Relaxed structures from a DFT study of Al(N(CH3)3) adsorbed on Cu(111)

They can include metastable forms and reference structures, such as a clean host or a free molecule. Learned potentials proposed many of the starting structures, and made any amorphous part.

A slab (AlC3Cu64H9N), relaxed in rev-vdW-DF2 with the first 32 atoms held:
78
Lattice="10.2041 0 0 -5.102 8.837 0 0 0 25" pbc="T T F"
Cu 1.276 0.736 6
Cu 3.826 0.736 6
Cu 6.378 0.736 6
Cu 8.929 0.736 6
Cu 0 2.946 6
Cu 2.551 2.946 6
Cu 5.102 2.946 6
Cu 7.653 2.946 6
Cu -1.276 5.155 6
Cu 1.275 5.155 6
Cu 3.826 5.155 6
Cu 6.378 5.155 6
Cu -2.551 7.364 6
Cu 0 7.364 6
Cu 2.551 7.364 6
Cu 5.102 7.364 6
Cu 0 0 8.083
Cu 2.551 0 8.083
Cu 5.102 0 8.083
Cu 7.653 0 8.083
Cu -1.276 2.209 8.083
Cu 1.275 2.209 8.083
Cu 3.826 2.209 8.083
Cu 6.378 2.209 8.083
Cu -2.551 4.418 8.083
Cu 0 4.418 8.083
Cu 2.551 4.418 8.083
Cu 5.102 4.418 8.083
Cu -3.827 6.628 8.083
Cu -1.276 6.628 8.083
Cu 1.276 6.628 8.083
Cu 3.826 6.628 8.083
Cu 3.787 3.691 10.142
Cu 2.517 5.91 10.146
Cu 5.063 5.905 10.13
Cu -3.841 8.135 10.118
Cu 1.235 8.122 10.141
Cu 3.786 8.118 10.134
Cu -0.039 1.49 10.17
Cu 2.517 1.496 10.15
Cu 5.068 1.493 10.156
Cu 7.622 1.488 10.169
Cu -1.311 3.701 10.163
Cu 1.24 3.705 10.171
Cu 6.341 3.706 10.169
Cu -2.593 5.91 10.167
Cu -0.03 5.909 10.168
Cu -1.308 8.121 10.154
Cu 5.143 7.432 12.125
Cu 1.249 0.774 12.228
Cu 3.783 0.761 12.231
Cu 6.323 0.772 12.234
Cu -0.051 2.966 12.237
Cu 2.501 2.951 12.233
Cu 5.065 2.954 12.232
Cu 7.612 2.969 12.236
Cu 3.78 5.1 12.195
Cu -1.324 5.174 12.236
Cu -2.575 7.392 12.23
Cu -0.061 7.39 12.23
Cu 2.438 7.425 12.202
Cu 8.886 0.74 12.268
Cu 1.234 5.178 12.262
Cu 6.318 5.189 12.266
Al 3.853 6.692 13.917
H -4.334 8.447 15.299
H 6.36 6.087 15.462
H 9.361 0.23 15.739
N 4.47 6.957 15.862
H 5.112 4.938 16.012
C 5.03 8.328 15.997
C 5.521 5.947 16.158
H 2.535 7.519 16.512
H 2.892 5.773 16.634
C 3.307 6.781 16.766
H -4.831 8.488 17.034
H 5.869 6.066 17.198
H 3.619 6.918 17.815

A slab (AlC3Cu64H9N), relaxed in rev-vdW-DF2 with the first 32 atoms held:
78
Lattice="10.2041 0 0 -5.102 8.837 0 0 0 25" pbc="T T F"
Cu 1.276 0.736 6
Cu 3.826 0.736 6
Cu 6.378 0.736 6
Cu 8.929 0.736 6
Cu 0 2.946 6
Cu 2.551 2.946 6
Cu 5.102 2.946 6
Cu 7.653 2.946 6
Cu -1.276 5.155 6
Cu 1.275 5.155 6
Cu 3.826 5.155 6
Cu 6.378 5.155 6
Cu -2.551 7.364 6
Cu 0 7.364 6
Cu 2.551 7.364 6
Cu 5.102 7.364 6
Cu 0 0 8.083
Cu 2.551 0 8.083
Cu 5.102 0 8.083
Cu 7.653 0 8.083
Cu -1.276 2.209 8.083
Cu 1.275 2.209 8.083
Cu 3.826 2.209 8.083
Cu 6.378 2.209 8.083
Cu -2.551 4.418 8.083
Cu 0 4.418 8.083
Cu 2.551 4.418 8.083
Cu 5.102 4.418 8.083
Cu -3.827 6.628 8.083
Cu -1.276 6.628 8.083
Cu 1.276 6.628 8.083
Cu 3.826 6.628 8.083
Cu -1.31 3.69 10.15
Cu 1.239 3.682 10.129
Cu -2.606 5.923 10.117
Cu -0.036 5.897 10.13
Cu 2.549 5.934 10.1
Cu -0.04 1.51 10.18
Cu 2.522 1.485 10.166
Cu 5.067 1.483 10.166
Cu 7.61 1.487 10.167
Cu 3.789 3.702 10.163
Cu 6.343 3.7 10.165
Cu 5.07 5.925 10.152
Cu -3.861 8.136 10.161
Cu -1.298 8.099 10.179
Cu 1.228 8.105 10.181
Cu 3.792 8.139 10.157
Cu -1.485 5.175 12.138
Cu 1.407 5.168 12.077
Cu 3.791 0.733 12.239
Cu 6.327 0.733 12.242
Cu 1.227 0.784 12.239
Cu 8.892 0.781 12.242
Cu 2.526 2.95 12.248
Cu 5.059 2.946 12.237
Cu 7.591 2.947 12.245
Cu 3.831 5.18 12.23
Cu 6.286 5.18 12.232
Cu -2.616 7.401 12.24
Cu 2.53 7.399 12.237
Cu 5.057 7.41 12.232
Cu -0.039 3.048 12.315
Cu -0.04 7.31 12.329
Al 0.004 5.187 13.87
H 2.554 5.402 15.441
H 1.42 3.275 15.698
H 1.665 6.927 15.671
N 0.488 5.171 15.861
C 1.775 5.897 16.036
H -0.309 3.222 16.131
C 0.636 3.757 16.297
H -0.701 6.876 16.261
H -1.541 5.312 16.459
C -0.594 5.844 16.622
H 2.055 5.901 17.103
H 0.903 3.723 17.367
H -0.351 5.85 17.698

A slab (AlC3Cu64H9N), relaxed in rev-vdW-DF2 with the first 32 atoms held:
78
Lattice="10.2041 0 0 -5.102 8.837 0 0 0 25" pbc="T T F"
Cu 1.276 0.736 6
Cu 3.826 0.736 6
Cu 6.378 0.736 6
Cu 8.929 0.736 6
Cu 0 2.946 6
Cu 2.551 2.946 6
Cu 5.102 2.946 6
Cu 7.653 2.946 6
Cu -1.276 5.155 6
Cu 1.275 5.155 6
Cu 3.826 5.155 6
Cu 6.378 5.155 6
Cu -2.551 7.364 6
Cu 0 7.364 6
Cu 2.551 7.364 6
Cu 5.102 7.364 6
Cu 0 0 8.083
Cu 2.551 0 8.083
Cu 5.102 0 8.083
Cu 7.653 0 8.083
Cu -1.276 2.209 8.083
Cu 1.275 2.209 8.083
Cu 3.826 2.209 8.083
Cu 6.378 2.209 8.083
Cu -2.551 4.418 8.083
Cu 0 4.418 8.083
Cu 2.551 4.418 8.083
Cu 5.102 4.418 8.083
Cu -3.827 6.628 8.083
Cu -1.276 6.628 8.083
Cu 1.276 6.628 8.083
Cu 3.826 6.628 8.083
Cu 5.065 5.896 10.127
Cu -3.848 8.133 10.128
Cu 1.24 8.127 10.146
Cu 3.791 8.122 10.126
Cu -0.031 1.494 10.156
Cu 2.511 1.497 10.167
Cu 5.069 1.493 10.166
Cu 7.616 1.489 10.152
Cu -1.309 3.7 10.163
Cu 1.241 3.702 10.161
Cu 3.787 3.704 10.165
Cu 6.34 3.697 10.157
Cu -2.588 5.913 10.159
Cu -0.033 5.912 10.163
Cu 2.517 5.906 10.151
Cu -1.307 8.127 10.157
Cu 5.155 7.336 12.125
Cu 3.778 0.766 12.233
Cu 8.882 0.842 12.211
Cu -0.035 2.986 12.236
Cu 2.51 2.972 12.238
Cu 5.053 2.975 12.234
Cu 7.601 2.987 12.232
Cu -1.318 5.179 12.237
Cu 1.223 5.166 12.236
Cu 6.347 5.162 12.233
Cu -2.57 7.387 12.229
Cu -0.063 7.39 12.233
Cu 2.429 7.353 12.193
Cu 1.219 0.751 12.263
Cu 6.337 0.76 12.255
Cu 3.787 5.201 12.255
Al 3.859 8.059 13.909
H 4.579 5.524 15.352
H -3.869 7.184 15.38
H 0.889 0.021 15.887
H 2.921 5.953 15.85
N 4.304 7.566 15.855
C 3.987 6.126 16.056
C -4.448 7.802 16.08
H 8.826 0.631 16.587
H 2.425 8.24 16.567
C 3.492 8.409 16.767
H 4.222 5.836 17.094
H -4.187 7.543 17.121
H 3.717 8.156 17.817

A slab (AlC3Cu64H9N), relaxed in rev-vdW-DF2 with the first 32 atoms held:
78
Lattice="10.2041 0 0 -5.102 8.837 0 0 0 25" pbc="T T F"
Cu 1.276 0.736 6
Cu 3.826 0.736 6
Cu 6.378 0.736 6
Cu 8.929 0.736 6
Cu 0 2.946 6
Cu 2.551 2.946 6
Cu 5.102 2.946 6
Cu 7.653 2.946 6
Cu -1.276 5.155 6
Cu 1.275 5.155 6
Cu 3.826 5.155 6
Cu 6.378 5.155 6
Cu -2.551 7.364 6
Cu 0 7.364 6
Cu 2.551 7.364 6
Cu 5.102 7.364 6
Cu 0 0 8.083
Cu 2.551 0 8.083
Cu 5.102 0 8.083
Cu 7.653 0 8.083
Cu -1.276 2.209 8.083
Cu 1.275 2.209 8.083
Cu 3.826 2.209 8.083
Cu 6.378 2.209 8.083
Cu -2.551 4.418 8.083
Cu 0 4.418 8.083
Cu 2.551 4.418 8.083
Cu 5.102 4.418 8.083
Cu -3.827 6.628 8.083
Cu -1.276 6.628 8.083
Cu 1.276 6.628 8.083
Cu 3.826 6.628 8.083
Cu -0.023 1.501 10.129
Cu 7.618 1.492 10.126
Cu -1.302 3.706 10.146
Cu 6.333 3.703 10.138
Cu 3.787 8.102 10.129
Cu 2.521 1.497 10.157
Cu 5.074 1.495 10.159
Cu 1.237 3.704 10.166
Cu 3.791 3.699 10.166
Cu -2.585 5.91 10.162
Cu -0.033 5.913 10.16
Cu 2.51 5.913 10.167
Cu 5.063 5.906 10.156
Cu -3.863 8.122 10.159
Cu -1.307 8.121 10.162
Cu 1.244 8.121 10.163
Cu 8.977 0.697 12.129
Cu 6.281 0.731 12.233
Cu 1.256 0.759 12.232
Cu 3.771 0.762 12.232
Cu 2.499 2.971 12.235
Cu 7.596 3.067 12.17
Cu -1.31 5.198 12.234
Cu 1.231 5.174 12.237
Cu 3.776 5.179 12.233
Cu 6.324 5.199 12.232
Cu -2.59 7.39 12.236
Cu -0.049 7.377 12.235
Cu 5.074 7.367 12.229
Cu -0.066 2.952 12.259
Cu 5.062 2.971 12.255
Cu 2.512 7.399 12.263
Al 7.747 1.523 13.913
H -0.232 3.014 15.292
H 0.014 0.61 15.376
N 8.438 1.659 15.849
H -1.763 3.782 15.786
H 3.772 8.419 15.935
C -1.066 2.962 16.007
C 9.388 0.54 16.092
H 6.766 0.618 16.631
H 6.587 2.395 16.57
C 7.286 1.574 16.78
H -0.686 3.056 17.038
H 9.771 0.597 17.125
H 7.636 1.645 17.823

A slab (AlC3Cu64H9N), relaxed in rev-vdW-DF2 with the first 32 atoms held:
78
Lattice="10.2041 0 0 -5.102 8.837 0 0 0 25" pbc="T T F"
Cu 1.276 0.736 6
Cu 3.826 0.736 6
Cu 6.378 0.736 6
Cu 8.929 0.736 6
Cu 0 2.946 6
Cu 2.551 2.946 6
Cu 5.102 2.946 6
Cu 7.653 2.946 6
Cu -1.276 5.155 6
Cu 1.275 5.155 6
Cu 3.826 5.155 6
Cu 6.378 5.155 6
Cu -2.551 7.364 6
Cu 0 7.364 6
Cu 2.551 7.364 6
Cu 5.102 7.364 6
Cu 0 0 8.083
Cu 2.551 0 8.083
Cu 5.102 0 8.083
Cu 7.653 0 8.083
Cu -1.276 2.209 8.083
Cu 1.275 2.209 8.083
Cu 3.826 2.209 8.083
Cu 6.378 2.209 8.083
Cu -2.551 4.418 8.083
Cu 0 4.418 8.083
Cu 2.551 4.418 8.083
Cu 5.102 4.418 8.083
Cu -3.827 6.628 8.083
Cu -1.276 6.628 8.083
Cu 1.276 6.628 8.083
Cu 3.826 6.628 8.083
Cu 1.242 3.686 10.138
Cu 3.793 3.688 10.135
Cu -0.056 5.926 10.11
Cu 2.521 5.901 10.13
Cu 5.093 5.93 10.115
Cu -0.041 1.485 10.164
Cu 2.513 1.506 10.176
Cu 5.073 1.484 10.162
Cu 7.619 1.484 10.164
Cu -1.309 3.701 10.163
Cu 6.342 3.703 10.162
Cu -2.585 5.924 10.154
Cu -3.863 8.136 10.161
Cu -1.309 8.134 10.162
Cu 1.254 8.099 10.179
Cu 3.781 8.104 10.184
Cu 1.075 5.163 12.11
Cu 3.95 5.157 12.116
Cu 6.342 0.738 12.237
Cu 8.883 0.741 12.241
Cu 1.242 0.783 12.243
Cu 3.779 0.783 12.237
Cu -0.06 2.947 12.24
Cu 5.082 2.945 12.238
Cu 7.614 2.949 12.237
Cu -1.36 5.179 12.23
Cu 6.383 5.178 12.233
Cu -2.592 7.408 12.232
Cu -0.059 7.394 12.245
Cu 5.08 7.397 12.245
Cu 2.51 3.05 12.294
Cu 2.51 7.337 12.325
Al 2.511 5.337 13.88
H 3.12 2.83 15.423
H 0.78 3.459 15.458
H 4.377 4.017 15.85
N 2.394 4.776 15.851
H 0.298 5.115 15.905
C 3.362 3.672 16.087
C 1.009 4.306 16.12
H 3.738 6.293 16.47
H 2.013 6.758 16.496
C 2.722 5.945 16.704
H 3.308 3.35 17.142
H 0.92 3.997 17.175
H 2.663 5.665 17.768
